Relaxed structures: Fm-3m ErAs(100) on Fm-3m Cu(111)

5 cells of ErAs(100) on 15 of Cu(111), with [031] along [3-41]; the film is strained by +2.2% and −1.7% in the plane and +0.2% along its normal. The learned potential PET-MAD placed the film on the substrate, for up to three pairs of terminations. DFT then relaxed up to 6 Å on each side of the interface, with the rest of the substrate held and the rest of the film rigid, and the same atoms of each slab alone.

The interface (25 As, 90 Cu and 25 Er atoms), relaxed in r2SCAN+rVV10:
140
Lattice="-2.5239 8.7432 0 -8.8338 -2.1858 0 0 0 38.4" pbc="T T F"
Cu -7.571 -1.462 7.063
Cu -8.833 0.724 7.063
Cu -6.309 0.724 7.063
Cu -3.785 0.724 7.063
Cu -1.261 0.724 7.063
Cu -10.095 2.909 7.063
Cu -7.571 2.909 7.063
Cu -5.047 2.909 7.063
Cu -2.523 2.909 7.063
Cu -8.833 5.095 7.063
Cu -6.309 5.095 7.063
Cu -3.785 5.095 7.063
Cu -7.571 7.281 7.063
Cu -5.047 7.281 7.063
Cu -2.523 7.281 7.063
Cu -8.834 -0.734 9.09
Cu -6.31 -0.734 9.09
Cu -3.786 -0.734 9.09
Cu -7.572 1.452 9.09
Cu -5.048 1.452 9.09
Cu -2.524 1.452 9.09
Cu -8.834 3.638 9.09
Cu -6.31 3.638 9.09
Cu -3.786 3.638 9.09
Cu -1.262 3.638 9.09
Cu -10.096 5.823 9.09
Cu -7.572 5.824 9.09
Cu -5.048 5.824 9.09
Cu -2.524 5.824 9.09
Cu -3.786 8.009 9.09
Cu -8.829 -2.184 11.123
Cu -7.567 0.002 11.123
Cu -5.043 0.002 11.123
Cu -2.519 0.002 11.123
Cu -8.829 2.188 11.123
Cu -6.305 2.188 11.123
Cu -3.781 2.188 11.123
Cu -1.257 2.188 11.123
Cu -10.091 4.374 11.123
Cu -7.567 4.374 11.123
Cu -5.043 4.374 11.123
Cu -2.519 4.374 11.123
Cu -8.829 6.559 11.123
Cu -6.305 6.559 11.123
Cu -3.781 6.559 11.123
Cu -7.558 -1.441 13.176
Cu -8.82 0.732 13.184
Cu -6.298 0.73 13.189
Cu -3.77 0.74 13.174
Cu -1.25 0.728 13.189
Cu -10.088 2.922 13.177
Cu -7.557 2.899 13.162
Cu -5.031 2.92 13.181
Cu -2.511 2.915 13.182
Cu -8.832 5.092 13.166
Cu -6.308 5.112 13.165
Cu -3.78 5.084 13.158
Cu -7.564 7.287 13.178
Cu -5.037 7.298 13.175
Cu -2.523 7.293 13.174
Cu -8.824 -0.728 15.237
Cu -3.783 -0.692 15.199
Cu -5.024 1.46 15.229
Cu -2.502 1.468 15.248
Cu -8.78 3.605 15.201
Cu -6.305 3.656 15.184
Cu -1.243 3.659 15.222
Cu -7.6 5.801 15.221
Cu -5.021 5.836 15.168
Cu -2.552 5.813 15.196
Cu -10.091 5.868 15.178
Cu -6.276 -0.728 15.257
Cu -7.563 1.44 15.266
Cu -3.756 3.62 15.259
Cu -3.773 8.002 15.269
Cu -10.073 4.361 17.039
Cu -6.29 6.559 17.087
Cu -6.292 2.214 17.22
Cu -5.043 4.388 17.175
Cu -7.552 -0.035 17.286
Cu -2.52 -0.013 17.279
Cu -3.77 2.189 17.343
Cu -1.24 2.199 17.276
Cu -2.492 4.386 17.317
Cu -11.323 6.532 17.304
Cu -8.812 6.529 17.34
Cu -5.031 0.006 17.364
Cu -8.808 2.192 17.36
Cu -7.553 4.382 17.358
Cu -3.773 6.543 17.381
As -1.171 3.652 19.531
As -7.255 -1.568 19.565
As -4.191 1.025 19.572
As -6.947 4.073 19.689
Er -9.88 4.321 19.714
Er -6.833 6.912 19.747
Er -1.297 0.806 19.81
Er -7.093 1.261 19.804
Er -4.078 3.896 19.791
As -3.949 6.73 19.763
As -9.871 4.315 22.537
Er -7.22 -1.591 22.552
As -1.294 0.83 22.578
Er -4.195 1.033 22.56
As -7.1 1.25 22.572
Er -1.169 3.667 22.555
As -4.063 3.869 22.573
Er -6.977 4.1 22.567
Er -3.94 6.719 22.581
As -6.855 6.943 22.554
As -7.224 -1.587 25.41
Er -1.293 0.818 25.41
As -4.195 1.036 25.41
Er -7.098 1.255 25.41
As -1.167 3.659 25.41
Er -4.069 3.878 25.41
As -6.972 4.096 25.41
Er -9.874 4.315 25.41
As -3.943 6.719 25.41
Er -6.846 6.938 25.41
Er -7.224 -1.585 28.331
As -1.295 0.821 28.299
Er -4.196 1.038 28.331
As -7.099 1.258 28.299
Er -1.167 3.661 28.331
As -4.071 3.881 28.299
Er -6.972 4.098 28.331
As -9.876 4.318 28.299
Er -3.943 6.721 28.331
As -6.847 6.941 28.299
Er -1.296 0.822 31.13
Er -7.101 1.259 31.13
Er -4.072 3.882 31.13
Er -9.877 4.319 31.13
Er -6.848 6.942 31.13
As -7.225 -1.583 31.278
As -4.196 1.04 31.278
As -1.167 3.663 31.278
As -6.972 4.1 31.278
As -3.944 6.723 31.278

The strained slab of Fm-3m ErAs(100) alone (25 As and 25 Er atoms), relaxed in r2SCAN+rVV10:
50
Lattice="-2.5239 8.7432 0 -8.8338 -2.1858 0 0 0 25.6" pbc="T T F"
As -7.212 -1.581 7.017
As -4.183 1.042 7.017
As -1.155 3.665 7.017
As -6.96 4.102 7.017
As -3.931 6.725 7.017
Er -1.281 0.823 7.181
Er -7.086 1.261 7.18
Er -4.057 3.883 7.18
Er -9.862 4.321 7.18
Er -6.834 6.944 7.18
Er -7.212 -1.581 9.924
Er -4.183 1.042 9.924
Er -1.155 3.665 9.924
Er -6.96 4.102 9.924
Er -3.931 6.725 9.924
As -1.281 0.823 9.956
As -7.086 1.26 9.956
As -4.057 3.883 9.956
As -9.862 4.32 9.956
As -6.834 6.943 9.956
As -7.212 -1.582 12.8
Er -1.281 0.823 12.8
As -4.183 1.041 12.8
Er -7.086 1.26 12.8
As -1.155 3.664 12.8
Er -4.057 3.883 12.8
As -6.96 4.102 12.8
Er -9.862 4.32 12.8
As -3.931 6.724 12.8
Er -6.833 6.943 12.8
Er -7.212 -1.58 15.721
As -1.282 0.826 15.689
Er -4.183 1.043 15.721
As -7.087 1.263 15.689
Er -1.155 3.666 15.721
As -4.059 3.886 15.689
Er -6.96 4.103 15.721
As -9.864 4.323 15.689
Er -3.931 6.726 15.721
As -6.835 6.946 15.689
Er -1.283 0.827 18.519
Er -7.088 1.264 18.519
Er -4.06 3.887 18.519
Er -9.865 4.324 18.519
Er -6.836 6.947 18.519
As -7.213 -1.577 18.668
As -4.184 1.045 18.668
As -1.155 3.668 18.668
As -6.96 4.106 18.668
As -3.932 6.729 18.668
